Relaxed structures: amorphous SiO2/HfO2 with an oxide layer of 50% Ac and 50% Tm

Each slab has the added oxide between SiO2 below and HfO2 above. Learned potentials melted, quenched and relaxed it. DFT then relaxed only its middle, for up to 12 steps.

A slab (Ac4Hf24O108Si24Tm4), relaxed in r2SCAN:
164
Lattice="10.5 0 0 0 10.5 0 0 0 30" pbc="T T F"
O 6.974 1.133 5.426
O 1.548 0.157 5.65
O 4.211 0.313 5.607
O 9.504 0.503 5.616
O 8.792 3.213 5.616
Si 8.408 1.641 6.015
O 10.424 8.464 6.144
Si 5.689 0.572 6.277
Si 2.854 0.858 6.322
O 9.564 5.928 6.264
Si 0.152 10.073 6.309
O 3.076 2.492 6.397
O 7.142 5.053 6.543
Si 8.686 4.574 6.561
O 6.045 9.573 6.771
Si 9.586 7.378 7.041
O 8.088 7.968 7.14
O 4.683 4.481 7.159
O 5.433 1.809 7.313
Si 4.251 2.934 7.459
O 8.391 1.663 7.649
Si 5.97 5.375 7.606
O 5.741 6.997 7.685
Si 6.633 8.383 7.684
O 2.651 0.529 7.932
O 0.215 10.229 7.945
O 0.504 2.255 7.987
O 9.149 4.119 8.055
Si 9.465 2.589 8.451
Si 1.196 0.878 8.566
O 10.138 7.206 8.574
O 3.826 2.789 8.998
O 6.43 4.784 9.042
O 6.766 9.087 9.126
O 9.253 2.151 10.003
O 1.667 1.278 10.063
Si 10.091 6.794 10.128
Si 3.037 2.237 10.313
O 0.532 5.462 10.389
O 4.721 7.382 10.638
O 8.638 6.477 10.706
Ac 5.305 9.801 10.715
O 0.342 8.104 10.85
Tm 6.679 5.79 10.852
O 2.454 3.618 10.986
O 4.042 1.383 11.18
Si 9.183 1.442 11.426
Si 1.632 4.918 11.421
O 10.111 0.128 11.572
O 7.661 0.848 11.822
O 2.59 6.184 11.752
Si 4.054 6.795 11.957
Si 10.45 9.106 12.035
O 6.605 8.404 12.259
O 9.42 2.619 12.531
O 7.101 4.108 12.51
O 5.059 5.66 12.494
O 9.228 8.366 12.781
O 1.006 4.539 12.892
O 3.88 7.991 13.13
O 1.073 9.221 13.234
O 5.543 0.72 13.345
Si 7.724 8.41 13.345
Si 7.148 0.735 13.363
Si 8.247 3.398 13.373
Tm 4.973 4.048 13.861
O 0.951 6.737 14.116
O 7.689 9.923 14.143
O 7.551 2.081 14.167
Si 1.581 5.202 14.257
O 3.14 4.965 14.547
O 3.748 2.217 14.59
O 7.662 7.376 14.573
Si 0.95 8.321 14.585
O 8.624 4.174 14.728
Si 3.898 8.386 14.659
Si 4.771 0.995 14.783
O 4.107 10.008 15.024
Tm 9.416 6.132 15.056
O 2.387 8.392 15.391
O 0.758 4.656 15.537
O 10.18 8.464 15.509
O 5.784 4.229 15.786
O 4.737 7.725 15.85
O 5.778 1.343 15.973
Tm 7.322 2.804 16.39
Ac 2.329 2.994 16.523
Ac 7.934 9.002 16.602
O 8.662 1.016 16.866
O 8.801 6.531 16.916
O 2.21 0.347 17.145
Hf 3.596 9.332 17.173
Ac 5.415 5.834 17.55
O 5.512 9.744 17.562
O 3.147 4.838 18.012
O 7.576 4.501 18.255
O 3.279 7.689 18.445
O 6.994 2.082 18.628
O 0.321 2.196 18.649
O 3.608 2.154 18.689
O 0.188 4.853 18.662
O 0.242 7.346 18.722
O 7.173 7.331 18.659
Hf 8.979 1.06 18.781
Hf 8.927 6.048 18.812
Hf 1.842 6.015 18.982
O 3.629 10.204 19.048
Hf 5.534 0.647 19.093
O 10.392 10.152 19.136
Hf 1.802 0.725 19.174
O 7.614 10.084 19.235
O 5.362 4.526 19.883
Hf 7.129 3.54 20.109
Hf 3.716 3.429 20.216
Hf 0.146 3.519 20.248
Hf 6.976 8.439 20.291
Hf 0.265 8.544 20.288
Hf 3.679 8.615 20.338
O 1.991 4.592 20.435
O 8.856 4.672 20.467
O 8.914 2.114 20.604
O 1.888 9.746 20.599
O 5.443 9.799 20.572
O 1.867 2.063 20.745
O 5.388 2.069 20.724
O 1.946 7.238 20.712
O 5.289 7.306 20.721
O 8.899 7.548 20.654
O 0.14 3.223 22.388
O 3.632 3.223 22.385
O 7.143 3.221 22.387
O 0.138 8.471 22.381
O 3.635 8.47 22.38
O 7.144 8.47 22.381
O 0.136 0.694 22.582
O 3.634 0.694 22.579
O 7.14 0.693 22.577
O 0.135 5.942 22.58
O 3.638 5.942 22.58
O 7.136 5.941 22.576
Hf 1.885 1.81 22.871
Hf 5.387 1.807 22.864
Hf 8.888 1.811 22.869
Hf 1.885 7.057 22.862
Hf 5.388 7.057 22.865
Hf 8.887 7.059 22.863
Hf 0.136 4.472 23.973
Hf 3.635 4.471 23.971
Hf 7.136 4.473 23.971
Hf 0.136 9.719 23.968
Hf 3.635 9.718 23.966
Hf 7.138 9.722 23.966
O 1.888 3.175 24.347
O 5.383 3.176 24.335
O 8.891 3.176 24.346
O 1.889 8.422 24.337
O 5.388 8.425 24.335
O 8.89 8.425 24.338
O 1.885 0.365 24.397
O 5.387 0.366 24.389
O 8.886 0.368 24.396
O 1.885 5.618 24.394
O 5.388 5.619 24.397
O 8.883 5.62 24.394

A slab (Ac4Hf24O108Si24Tm4), relaxed in r2SCAN:
164
Lattice="10.5 0 0 0 10.5 0 0 0 30" pbc="T T F"
O 3.003 5.303 5.446
O 2.218 7.992 5.479
O 0.328 6.162 5.679
O 0.389 10.054 5.716
O 3.007 0.001 6.009
O 3.948 2.685 6
Si 1.937 6.441 5.984
O 8.006 0.011 6.137
O 5.602 4.932 6.226
O 9.13 8.247 6.205
Si 1.809 9.397 6.241
Si 4.059 4.326 6.292
O 8.254 5.712 6.444
Si 9.46 9.825 6.5
Si 9.542 6.713 6.557
Si 3.913 1.186 6.718
O 5.473 0.71 6.874
Si 6.841 5.403 7.223
Si 6.946 0.243 7.38
O 2.064 6.485 7.609
O 3.537 4.511 7.772
O 1.465 8.93 7.804
O 6.519 6.773 8.047
O 9.767 10.467 7.99
O 10.076 6.903 8.083
O 3.166 1.264 8.164
O 7.665 1.368 8.331
O 7.048 4.171 8.278
O 6.835 9.361 8.25
Si 1.074 7.456 8.444
Si 9.141 1.09 9.006
Si 6.793 7.977 9.105
O 10.055 2.446 9.242
Si 3.553 4.333 9.402
Si 3.073 1.234 9.742
Si 6.497 4.14 9.814
O 5.022 4.88 9.814
O 1.367 7.487 10.002
O 8.09 7.542 10.017
O 3.563 2.788 10.055
O 2.232 5.014 10.087
O 1.574 0.893 10.172
O 5.552 8.302 10.16
O 4.208 0.186 10.34
O 9.477 0.652 10.589
Si 0.249 1.748 10.573
O 6.383 2.751 10.558
O 7.494 5.096 10.749
O 10.134 5.835 10.877
Si 1.258 6.108 10.853
Si 8.578 6.345 11.045
Si 4.705 9.259 11.179
O 0.677 2.787 11.725
Tm 5.051 1.75 11.87
O 3.535 8.671 12.035
O 1.885 6.396 12.304
O 5.762 10.024 12.257
O 3.015 1.689 12.409
O 4.611 5.711 12.446
O 8.237 6.607 12.6
Si 1.91 2.722 12.884
Tm 6.533 5.148 12.93
Si 3.167 5.686 13.106
O 2.603 4.154 13.243
O 5.691 3.114 13.329
O 8.105 3.319 13.88
Si 5.78 10.026 13.974
O 6.823 0.831 14.149
O 1.058 2.352 14.189
Ac 2.409 8.896 14.207
O 10.277 9.293 14.242
Si 6.813 2.443 14.293
O 4.355 0.137 14.411
O 3.179 6.434 14.544
O 10.445 5.134 14.7
O 6.141 8.709 14.812
Hf 9.917 3.221 14.866
O 6.639 5.636 15.008
Ac 9.199 7.138 15.061
O 9.427 1.277 15.372
Si 9.925 10.262 15.495
O 6.334 2.898 15.792
O 0.997 7.419 16.119
Si 6.491 4.522 16.19
Ac 1.964 5.16 16.318
O 0.918 10.398 16.287
O 8.833 9.44 16.412
O 3.61 8.941 16.526
O 2.768 2.458 16.651
O 0.149 3.407 16.695
Tm 5.264 7.648 16.706
Ac 4.607 0.921 16.899
O 5.07 4.871 16.907
O 7.867 4.594 17.015
Hf 1.059 1.769 17.299
Tm 1.618 8.775 17.594
O 6.465 8.82 18.034
O 3.428 6.57 18.205
O 6.785 0.981 18.416
O 9.753 1.054 18.402
Hf 8.309 9.964 18.354
O 2.736 0.362 18.539
O 9.762 6.358 18.499
O 6.414 6.336 18.579
O 10.159 8.996 18.687
O 4.588 2.728 18.907
Hf 4.955 4.83 18.961
Hf 8.295 5.105 18.952
O 1.266 2.743 19.086
O 6.628 3.922 19.701
O 9.325 3.702 19.783
O 1.857 8.489 19.787
O 3.137 4.547 19.919
Hf 6.393 7.775 20.012
Hf 6.385 1.974 20.051
Hf 10.036 1.985 20.138
Hf 2.941 2.592 20.102
Hf 2.953 6.772 20.145
Hf 9.944 7.572 20.059
O 4.504 8.659 20.135
O 8.101 8.857 20.082
Hf 3.041 9.995 20.294
O 8.181 6.38 20.626
O 4.546 1.026 20.71
O 8.191 1.179 20.692
O 4.897 6.185 20.666
O 1.084 6.295 20.715
O 1.435 0.948 20.78
O 2.966 2.325 22.339
O 6.463 2.326 22.336
O 9.965 2.327 22.336
O 2.967 7.573 22.323
O 6.47 7.576 22.322
O 9.973 7.573 22.32
O 2.97 5.043 22.522
O 6.468 5.046 22.515
O 9.969 5.045 22.52
O 2.968 10.298 22.527
O 6.467 10.3 22.53
O 9.97 10.3 22.524
Hf 1.218 0.914 22.818
Hf 4.717 0.915 22.823
Hf 8.219 0.915 22.82
Hf 1.22 6.16 22.803
Hf 4.719 6.162 22.801
Hf 8.219 6.164 22.801
Hf 2.969 3.578 23.921
Hf 6.468 3.581 23.916
Hf 9.967 3.579 23.918
Hf 2.968 8.822 23.91
Hf 6.469 8.824 23.912
Hf 9.97 8.822 23.908
O 1.214 2.28 24.293
O 4.72 2.283 24.296
O 8.216 2.285 24.292
O 1.219 4.723 24.336
O 4.72 4.727 24.337
O 8.215 4.729 24.335
O 1.218 7.524 24.278
O 4.722 7.53 24.274
O 8.221 7.531 24.274
O 1.218 9.967 24.34
O 4.715 9.97 24.345
O 8.221 9.971 24.34

A slab (Ac4Hf24O108Si24Tm4), relaxed in r2SCAN:
164
Lattice="10.5 0 0 0 10.5 0 0 0 29" pbc="T T F"
O 2.867 2.865 5.142
O 5.545 3.432 5.108
O 0.218 3.483 5.104
O 0.972 0.906 5.24
O 7.656 1.917 5.177
O 0.403 8.743 5.297
O 8.999 10.304 5.297
O 10.279 6.094 5.414
O 8.203 4.44 5.513
Si 1.363 2.436 5.631
Si 7.058 3.302 5.725
O 2.228 7.192 5.827
Si 0.024 10.211 5.818
Si 9.795 4.607 5.864
Si 7.805 0.562 6.042
Si 4.264 2.882 5.988
Si 0.621 7.326 6.037
O 6.435 10.212 6.038
O 4.045 9.175 6.287
O 4.459 1.349 6.517
Si 3.308 7.849 6.835
Si 5.028 10.358 6.82
O 4.31 6.599 7.125
O 4.238 3.925 7.245
O 1.403 2.57 7.252
O 6.815 3.069 7.296
O 10.083 4.404 7.476
O 0.079 10.281 7.456
O 8.265 0.832 7.587
O 0.199 7.421 7.622
O 2.075 5.135 7.657
Si 3.682 5.298 7.879
Si 1.043 3.939 8.052
O 2.537 8.238 8.224
O 5.268 10.115 8.399
Si 9.358 0.05 8.508
Si 7.024 3.31 8.867
Si 1.022 7.875 8.986
O 8.832 9.13 9.018
O 6.721 4.876 9.216
O 8.55 3.16 9.341
O 3.98 5.463 9.449
O 6.111 2.155 9.597
O 0.706 3.417 9.572
O 9.88 1.014 9.746
O 6.962 7.526 9.918
O 1.094 9.236 9.901
O 0.866 6.631 9.972
Si 9.854 2.645 10.082
Ac 3.658 9.493 10.052
Si 7.923 8.787 10.319
Si 7.037 5.95 10.398
O 7.06 10.143 10.537
Si 6.404 1.101 10.807
Si 4.146 5.865 11.001
O 8.328 5.756 11.3
O 5.744 5.786 11.423
O 3.656 7.36 11.354
O 5.016 0.647 11.567
O 8.915 8.496 11.563
O 9.768 2.762 11.692
O 7.317 1.922 11.782
Tm 10.29 6.729 11.8
O 3.401 4.748 11.883
Ac 0.228 10.28 12.32
O 1.069 8.156 12.72
O 2.975 10.2 12.713
Si 8.468 2.51 12.754
Si 4.574 10.459 13.045
O 5.098 8.986 13.415
O 7.821 3.756 13.478
Si 3.108 4.724 13.487
Tm 3.006 7.942 13.456
O 8.93 1.243 13.634
O 1.612 5.414 13.611
Ac 7.196 5.914 13.787
O 9.641 6.03 13.8
O 3.181 3.251 14.04
O 4.79 1.019 14.233
O 4.139 5.804 14.205
O 1.009 0.853 14.383
Si 0.254 5.142 14.579
O 10.394 3.613 14.692
Hf 2.748 1.48 14.91
O 0.102 8.634 15.405
Tm 9.882 1.783 15.506
O 2.72 7.588 15.619
O 7.98 7.832 15.59
Si 9.15 8.844 16.048
O 0.569 5.751 16.059
O 3.263 10.437 16.149
O 8.715 10.364 16.064
Ac 6.362 0.396 16.207
O 7.58 2.483 16.231
O 6.337 6.015 16.263
O 2.01 2.508 16.436
Tm 4.277 6.345 16.37
Hf 1.113 7.516 16.706
Hf 7.615 6.863 17.514
O 9.425 8.145 17.586
O 9.76 1.97 17.736
O 3.819 4.798 17.805
O 4.098 8.318 17.847
O 4.349 1.585 17.864
Hf 8.002 2.996 18.034
O 8.736 5.047 17.978
Hf 3.083 10.158 18.035
Hf 2.74 3.018 18.142
O 6.781 8.678 18.077
O 1.364 9.112 18.212
O 7.064 1.17 18.579
O 0.888 6.636 18.691
O 1.953 1.171 18.949
O 6.331 6.408 19.046
O 1.127 3.648 19.141
O 6.354 3.554 19.171
Hf 10.232 5.127 19.37
Hf 5.329 8.268 19.387
Hf 10.374 8.446 19.435
Hf 0.087 1.651 19.472
Hf 5.449 1.685 19.515
Hf 4.969 5.019 19.508
O 4.419 10.217 19.795
O 9.688 10.301 19.907
O 3.947 3.214 19.998
O 9.219 3.227 19.98
O 9.203 6.854 20.021
O 4.029 6.758 20.056
O 0.011 1.525 21.618
O 5.26 1.524 21.616
O 0.013 5.025 21.619
O 5.262 5.026 21.618
O 0.012 8.524 21.617
O 5.262 8.524 21.618
O 2.733 1.523 21.812
O 7.984 1.522 21.811
O 2.733 5.021 21.813
O 7.984 5.021 21.813
O 2.734 8.52 21.813
O 7.983 8.521 21.813
Hf 3.847 3.271 22.101
Hf 9.099 3.271 22.101
Hf 3.848 6.771 22.102
Hf 9.098 6.772 22.102
Hf 3.847 10.272 22.1
Hf 9.097 10.272 22.1
Hf 1.261 1.52 23.201
Hf 6.511 1.52 23.201
Hf 1.261 5.02 23.204
Hf 6.512 5.02 23.203
Hf 1.262 8.518 23.203
Hf 6.511 8.52 23.201
O 2.407 3.27 23.627
O 5.216 3.274 23.573
O 7.657 3.27 23.626
O 10.465 3.274 23.575
O 2.406 6.768 23.626
O 5.215 6.774 23.577
O 7.656 6.769 23.625
O 10.465 6.775 23.577
O 2.407 10.27 23.624
O 5.215 10.275 23.574
O 7.657 10.27 23.624
O 10.466 10.274 23.575

A slab (Ac4Hf24O108Si24Tm4), relaxed in r2SCAN:
164
Lattice="10.5 0 0 0 10.5 0 0 0 29" pbc="T T F"
O 1.528 5.65 5.157
O 10.086 7.745 5.257
O 7.409 8.107 5.345
O 4.692 8.739 5.298
O 2.846 0.21 5.406
O 0.362 1.265 5.432
O 2.357 2.89 5.359
O 3.949 4.829 5.782
Si 0.961 7.053 5.839
O 2.122 8.178 5.777
O 8.904 10.155 5.826
Si 1.901 1.433 5.92
Si 2.369 4.428 5.912
Si 8.849 8.543 5.978
Si 3.306 9.261 6.005
O 8.444 2.309 6.058
O 6.804 4.389 6.071
Si 5.981 8.136 6.108
Si 9.491 1.085 6.278
Si 5.364 5.053 6.552
O 5.612 6.641 6.592
Si 8.04 3.655 6.881
O 9.398 4.539 7.133
O 1.598 4.3 7.368
O 0.579 6.617 7.356
O 6.166 9.104 7.416
O 1.927 1.31 7.553
O 8.875 8.168 7.552
O 3.611 9.394 7.604
O 0.743 9.296 7.798
O 9.86 1.13 7.865
Si 0.256 5.11 7.871
O 5.057 4.369 7.983
O 7.438 3.297 8.358
Si 10.239 8.323 8.418
Si 4.966 9.235 8.495
Si 0.757 1.27 8.67
Si 6.154 3.93 9.095
O 10.493 5.083 9.45
O 0.838 2.698 9.475
O 4.953 10.468 9.605
O 4.825 8.118 9.724
O 0.997 0.266 9.935
O 10.004 7.874 9.908
O 6.495 5.224 10.034
O 5.595 2.763 10.09
Si 10.477 3.722 10.357
O 9.12 3.025 10.816
Si 4.494 9.369 10.756
O 2.955 9.39 11.194
Si 1.533 10.21 11.336
Si 7.018 5.452 11.554
Si 5.469 2.977 11.659
O 0.676 4.194 11.792
O 8.526 5.846 11.77
O 4.063 3.72 11.95
Tm 9.591 7.783 11.944
O 5.501 9.523 12.031
O 2.007 1.032 12.239
O 6.713 3.905 12.222
O 0.442 9.42 12.186
O 6.086 6.52 12.399
O 5.556 1.644 12.611
Si 6.216 0.15 12.921
O 7.814 0.342 12.914
Ac 8.869 2.631 13.033
Si 0.765 5.052 13.163
O 0.241 6.553 13.287
Si 3.601 4 13.459
O 2.344 4.971 13.611
O 7.872 8.136 13.712
Si 2.413 0.996 13.782
Si 6.657 7.044 13.848
O 3.097 2.517 14.095
O 10.425 4.192 14.302
O 4.809 4.349 14.429
O 3.425 10.438 14.382
O 5.953 10.37 14.524
O 7.333 5.774 14.62
O 1.087 1.031 14.745
O 5.461 7.475 14.925
Tm 8.049 9.939 15.094
O 8.412 1.548 15.532
Ac 5.363 2.143 15.56
O 9.898 8.95 15.637
Ac 9.462 6.325 15.714
Tm 4.497 9.27 15.883
Ac 1.59 3.315 16.091
Tm 5.745 5.481 16.121
O 2.37 8.657 16.154
Hf 0.864 10.036 16.192
O 7.028 3.669 16.257
O 1.564 5.761 16.293
O 3.939 0.824 17.04
O 4.101 3.913 16.977
O 6.959 9.45 16.954
O 0.214 1.267 17.217
Hf 8.515 2.746 17.186
O 9.979 4.195 17.2
O 7.356 6.295 17.334
Hf 2.079 7.178 17.473
O 3.892 6.327 17.924
O 0.63 9.371 18.146
O 7.56 1.255 18.292
O 4.168 9.08 18.312
O 0.295 6.587 18.368
O 1.918 3.086 18.571
O 7.381 3.901 18.81
Hf 7.381 9.49 18.849
Hf 3.729 4.158 18.872
Hf 3.979 0.465 18.962
Hf 0.297 4.497 19.107
Hf 0.345 1.056 19.198
Hf 7.411 6.132 19.242
O 8.677 7.921 19.197
O 4.843 2.493 19.26
O 9.764 2.713 19.329
O 6.193 7.934 19.476
Hf 4.252 7.419 19.576
O 2.225 7.824 19.583
Hf 6.789 2.326 19.716
Hf 0.154 8.157 19.653
O 5.836 0.141 19.887
O 2.169 0.34 19.865
O 2.174 5.142 19.914
O 5.402 5.421 19.854
O 9.329 10.325 19.885
O 9.183 5.35 19.989
O 0.409 1.404 21.535
O 3.91 1.403 21.538
O 7.412 1.405 21.537
O 0.412 6.652 21.535
O 3.911 6.653 21.532
O 7.41 6.655 21.535
O 0.415 4.127 21.731
O 3.913 4.126 21.732
O 7.413 4.128 21.73
O 0.417 9.378 21.733
O 3.913 9.376 21.733
O 7.413 9.378 21.732
Hf 2.163 5.241 22.019
Hf 5.663 5.242 22.018
Hf 9.164 5.242 22.017
Hf 2.166 10.492 22.023
Hf 5.663 10.492 22.022
Hf 9.165 10.491 22.02
Hf 0.413 2.655 23.12
Hf 3.913 2.656 23.122
Hf 7.413 2.656 23.12
Hf 0.414 7.905 23.119
Hf 3.913 7.904 23.119
Hf 7.412 7.906 23.119
O 2.161 1.363 23.492
O 5.663 1.363 23.492
O 9.163 1.359 23.492
O 2.163 3.804 23.549
O 5.664 3.804 23.546
O 9.163 3.801 23.543
O 2.165 6.613 23.489
O 5.661 6.612 23.489
O 9.162 6.61 23.489
O 9.164 9.05 23.543
O 5.663 9.053 23.547
O 2.164 9.053 23.551

A slab (Ac4Hf24O108Si24Tm4), relaxed in r2SCAN:
164
Lattice="10.5 0 0 0 10.5 0 0 0 29" pbc="T T F"
O 2.196 9.582 5.005
O 3.457 1.497 5.145
O 4.907 9.695 5.164
O 2.229 6.995 5.29
O 3.56 4.339 5.388
O 10.252 8.343 5.521
Si 3.481 10.419 5.576
Si 1.383 8.343 5.724
O 7.583 8.795 5.775
Si 3.714 2.834 6.074
Si 2.72 5.62 6.054
Si 6.082 9.27 6.24
O 10.402 2.577 6.285
O 9.355 0.16 6.361
O 1.267 4.969 6.375
Si 9.071 9.065 6.432
O 5.261 2.635 6.595
Si 0.986 3.529 7.049
O 6.335 0.138 7.056
Si 9.438 1.567 7.141
O 5.471 8.047 7.104
O 2.467 2.821 7.171
O 3.37 10.364 7.216
O 7.912 2.169 7.294
O 3.667 6.087 7.301
O 1.453 8.596 7.33
Si 6.341 1.71 7.411
O 9.073 8.654 8.02
Si 4.519 7.212 8.113
Si 2.511 9.425 8.234
O 0.241 3.894 8.422
O 10.253 1.353 8.535
O 9.43 6.233 8.761
O 3.45 8.221 8.824
O 5.953 1.706 8.972
Si 9.163 7.717 9.309
Si 9.885 4.824 9.427
O 5.405 6.633 9.355
O 1.801 10.331 9.358
Si 0.693 0.954 9.757
O 7.717 7.766 10.012
O 8.609 4.055 10.096
O 10.374 8.159 10.308
O 1.467 2.225 10.409
O 4.08 2.635 10.434
Si 5.485 1.805 10.499
O 0.417 5.222 10.572
Si 6.412 7.028 10.596
O 10.101 0.418 10.814
O 5.345 0.336 11.215
O 6.511 2.831 11.227
Si 2.732 2.747 11.282
Si 7.542 4.071 11.348
O 6.814 5.587 11.32
O 5.759 8.114 11.64
O 2.435 4.27 11.844
Si 0.079 7.87 11.904
Si 1.109 5.253 12.004
O 1.409 6.892 12.216
Si 5.277 9.596 12.341
Si 10.005 0.239 12.394
O 9.239 7.249 12.448
O 3.002 1.686 12.506
O 0.245 9.303 12.733
O 8.209 3.89 12.811
O 8.612 0.614 13.038
O 0.464 1.361 13.098
O 3.901 9.175 13.06
O 0.139 4.817 13.176
O 6.174 10.069 13.613
Si 1.98 1.438 13.72
Tm 8.54 5.838 13.756
Ac 4.017 6.96 14.153
Tm 9.979 3.128 14.343
O 1.765 2.907 14.356
O 6.562 6.15 14.443
O 2.171 0.291 14.779
Hf 7.547 0.527 14.782
O 3.557 4.747 15.149
O 8.731 4.372 15.52
O 8.252 9.406 15.473
Si 2.287 3.876 15.604
O 9.122 1.573 15.732
O 9.422 6.94 15.651
Ac 0.24 9.256 15.691
O 6.013 1.498 15.769
O 0.852 4.61 15.787
Ac 6.116 4.106 15.87
O 5.205 7.975 15.914
Ac 4.251 10.146 15.866
O 2.279 7.838 15.977
Tm 7.287 7.594 16.087
O 2.609 2.772 16.698
Hf 9.849 5.448 16.857
O 6.892 5.783 17.401
O 0.507 0.583 17.632
O 7.361 0.557 17.892
Hf 9.104 1.665 17.865
O 4.807 3.586 17.872
O 0.431 8.471 17.918
O 7.531 3.101 17.969
Hf 2.187 7.433 18.005
O 7.214 8.421 18.036
O 3.838 8.783 18.037
O 3.899 0.961 18.085
O 0.145 3.111 18.083
O 0.992 5.75 18.215
Hf 1.933 1.873 18.324
Hf 5.81 1.815 18.396
Tm 5.466 7.215 18.436
O 3.594 6.044 18.511
O 9.125 5.461 18.814
O 9.239 0.483 19.506
Hf 4.184 4.466 19.548
Hf 7.441 4.526 19.459
Hf 7.472 9.668 19.533
Hf 0.254 4.428 19.613
Hf 0.324 9.659 19.559
Hf 3.892 9.947 19.663
O 5.704 0.438 19.836
O 2.05 0.46 19.798
O 2.207 3.403 19.819
O 5.8 5.638 19.873
O 2.129 8.356 19.974
O 5.777 3.072 20.075
O 9.107 3.313 20.135
O 5.594 8.494 20.112
O 9.171 8.523 20.111
O 0.42 4.369 21.718
O 3.919 4.367 21.719
O 7.421 4.369 21.718
O 0.419 9.617 21.7
O 3.916 9.616 21.7
O 7.418 9.616 21.702
O 0.421 1.845 21.909
O 3.924 1.843 21.908
O 7.423 1.845 21.91
O 0.42 7.09 21.901
O 3.921 7.091 21.903
O 7.42 7.09 21.902
Hf 2.173 2.959 22.204
Hf 5.672 2.959 22.205
Hf 9.171 2.961 22.204
Hf 2.171 8.208 22.185
Hf 5.671 8.207 22.184
Hf 9.171 8.206 22.185
Hf 0.421 0.37 23.288
Hf 3.922 0.369 23.288
Hf 7.422 0.37 23.289
Hf 0.42 5.626 23.297
Hf 3.92 5.628 23.298
Hf 7.42 5.627 23.299
O 2.172 1.52 23.724
O 5.674 1.52 23.727
O 9.172 1.519 23.726
O 2.168 4.335 23.673
O 5.67 4.335 23.673
O 9.169 4.335 23.674
O 2.169 6.777 23.718
O 5.67 6.777 23.72
O 9.17 6.776 23.72
O 2.172 9.582 23.653
O 5.669 9.582 23.651
O 9.174 9.58 23.652

A slab (Ac4Hf24O108Si24Tm4), relaxed in r2SCAN:
164
Lattice="10.5 0 0 0 10.5 0 0 0 30" pbc="T T F"
O 2.8 1.732 5.458
O 3.78 4.45 5.551
O 2.109 9.531 5.69
O 5.702 6.305 5.806
O 2.849 6.98 5.883
Si 3.501 2.99 6.24
Si 4.111 5.93 6.202
O 8.087 7.658 6.276
Si 2.239 0.499 6.388
Si 1.842 8.138 6.532
O 0.204 7.961 6.588
O 4.866 2.257 6.73
O 8.111 5.045 6.679
Si 7.133 6.383 6.678
O 0.777 1.049 6.815
O 9.102 10.183 6.794
Si 9.228 8.556 7.046
O 8.94 2.442 7.103
Si 9.775 1.052 7.403
O 2.535 3.349 7.505
O 3.264 0.193 7.67
Si 8.142 3.76 7.704
O 4.159 5.885 7.826
O 6.579 3.515 7.982
O 2.259 8.384 8.101
Si 5.511 2.351 8.205
O 6.653 6.576 8.22
O 4.837 8.443 8.234
O 8.918 8.432 8.636
Si 3.508 9.333 8.564
Si 5.133 6.892 8.669
O 6.283 1.079 8.85
O 9.939 0.973 9.023
Si 2.794 3.078 9.074
O 8.663 4.085 9.215
O 4.367 2.756 9.273
O 1.939 1.696 9.495
O 2.242 4.271 9.98
Si 0.622 0.915 10.12
Si 9.279 9.114 10.095
O 3.459 9.25 10.201
Si 6.972 0.9 10.349
O 4.989 6.88 10.334
O 0.336 9.776 10.32
O 7.999 10.14 10.377
Si 7.88 3.897 10.646
O 6.416 4.642 10.591
O 7.728 2.276 10.737
O 2.453 6.761 10.715
O 9.32 7.846 11.103
Si 3.58 7.859 11.056
Si 2.516 5.218 11.269
O 5.748 0.802 11.414
Si 5.518 5.59 11.533
O 0.469 1.576 11.569
O 4.049 4.961 11.781
O 8.693 4.399 11.926
O 1.474 4.9 12.434
O 4.063 7.958 12.523
Tm 10.441 3.356 12.58
Si 9.916 8.093 12.617
O 6.257 6.142 12.802
O 1.025 8.109 12.835
O 9.421 9.597 12.944
Si 5.404 0.868 13.01
O 3.978 0.218 13.381
O 5.561 2.379 13.647
O 9.452 6.922 13.639
Ac 1.493 10.453 13.563
O 6.401 10.255 13.686
O 9 2.093 13.96
Tm 7.839 5.633 14.188
Tm 4.851 8.827 14.295
Tm 8.388 0.127 14.407
O 0.945 2.411 14.394
Ac 1.22 6.362 14.691
O 9.796 4.358 14.82
O 2.847 8.643 14.989
Si 10.015 2.74 15.098
Si 5.823 2.833 15.221
O 10.386 10.284 15.329
O 6.86 4.058 15.408
O 7.274 7.236 15.562
O 6.445 1.503 15.901
O 4.434 3.248 16.007
O 4.833 9.434 16.425
O 2.196 4.667 16.502
O 8.084 9.916 16.49
O 9.632 2.167 16.584
O 1.418 7.517 16.787
Hf 2.867 8.831 17.012
Si 3.336 3.728 17.109
Hf 10.036 0.107 17.194
Hf 6.336 10.491 17.247
O 9.3 6.022 17.338
Hf 8.047 7.54 17.316
O 1.583 10.389 17.348
Ac 8.134 3.884 17.823
O 2.858 2.477 18.057
O 9.712 8.874 18.244
O 6.807 6.111 18.296
O 3.993 4.61 18.391
O 6.766 8.845 18.445
Ac 1.041 5.937 18.544
O 3.499 7.391 18.533
O 6.84 1.376 18.578
O 3.551 9.952 18.905
O 10.279 3.88 18.999
Hf 2.135 0.889 19.097
O 0.021 0.938 19.193
Hf 5.058 6.225 19.16
O 1.331 7.836 20.097
Hf 10.165 9.041 20.229
Hf 3.417 3.694 20.342
Hf 3.193 8.614 20.335
O 4.927 2.412 20.432
O 8.355 2.747 20.398
O 8.706 7.703 20.417
Hf 6.949 8.738 20.431
Hf 6.66 1.618 20.523
Hf 10.34 2.678 20.458
O 5.152 7.731 20.526
O 1.885 2.303 20.553
O 1.897 5 20.792
O 4.952 5.094 20.78
O 1.756 10.161 20.804
O 5.628 10.336 20.839
O 8.479 10.298 20.825
O 3.426 3.731 22.456
O 6.926 3.73 22.459
O 10.426 3.732 22.46
O 3.427 8.979 22.457
O 6.926 8.98 22.458
O 10.425 8.981 22.456
O 3.426 1.007 22.653
O 6.927 1.008 22.655
O 10.426 1.008 22.654
O 3.426 6.258 22.655
O 6.928 6.257 22.654
O 10.427 6.259 22.651
Hf 1.676 5.145 22.942
Hf 5.176 5.145 22.942
Hf 8.677 5.145 22.942
Hf 1.675 10.395 22.939
Hf 5.176 10.394 22.942
Hf 8.675 10.396 22.941
Hf 3.427 2.481 24.04
Hf 6.926 2.482 24.042
Hf 10.427 2.481 24.042
Hf 3.427 7.731 24.042
Hf 6.928 7.73 24.041
Hf 10.427 7.73 24.04
O 1.679 3.775 24.414
O 5.172 3.775 24.415
O 8.673 3.777 24.416
O 1.675 9.025 24.413
O 5.176 9.025 24.415
O 8.675 9.025 24.414
O 1.675 1.334 24.465
O 5.176 1.335 24.466
O 8.677 1.336 24.467
O 1.675 6.585 24.467
O 5.177 6.585 24.466
O 8.679 6.584 24.467
